Relaxed crystal structures

Ti3B4N (R-3m), relaxed in PBE:
{"group": "R-3m", "cell": {"a": 3.01, "c": 27.039}, "sites": [["Ti", "3b", 0, 0, 0.5], ["Ti", "6c", 0, 0, 0.3796], ["B", "6c", 0, 0, 0.1079], ["B", "6c", 0, 0, 0.2276], ["N", "3a", 0, 0, 0]]}

Ti4B6N (R-3m), no spin, relaxed in PBE:
{"group": "R-3m", "cell": {"a": 3.015, "c": 36.748}, "sites": [["Ti", "6c", 0, 0, 0.456], ["Ti", "6c", 0, 0, 0.3675], ["B", "6c", 0, 0, 0.0794], ["B", "6c", 0, 0, 0.1668], ["B", "6c", 0, 0, 0.2553], ["N", "3a", 0, 0, 0]]}

Be3BN3 (P63cm), relaxed in PBE:
{"group": "P6_3cm", "cell": {"a": 4.825, "c": 4.92}, "sites": [["Be", "6c", 0.3797, 0, 0.378], ["B", "2a", 0, 0, 0.0364], ["N", "6c", 0.3037, 0, 0.0188]]}

Ti7B10N2 (R-3m), relaxed in PBE:
{"group": "R-3m", "cell": {"a": 3.021, "c": 63.257}, "sites": [["Ti", "3a", 0, 0, 0], ["Ti", "6c", 0, 0, 0.4745], ["Ti", "6c", 0, 0, 0.4234], ["Ti", "6c", 0, 0, 0.3722], ["B", "6c", 0, 0, 0.0645], ["B", "6c", 0, 0, 0.1157], ["B", "6c", 0, 0, 0.1667], ["B", "6c", 0, 0, 0.2177], ["B", "6c", 0, 0, 0.2684], ["N", "6c", 0, 0, 0.3145]]}

V2B2N (R-3m), relaxed in PBE:
{"group": "R-3m", "cell": {"a": 2.943, "c": 33.024}, "sites": [["V", "3a", 0, 0, 0], ["V", "3b", 0, 0, 0.5], ["V", "6c", 0, 0, 0.4069], ["B", "6c", 0, 0, 0.1203], ["B", "6c", 0, 0, 0.2133], ["N", "6c", 0, 0, 0.2967]]}
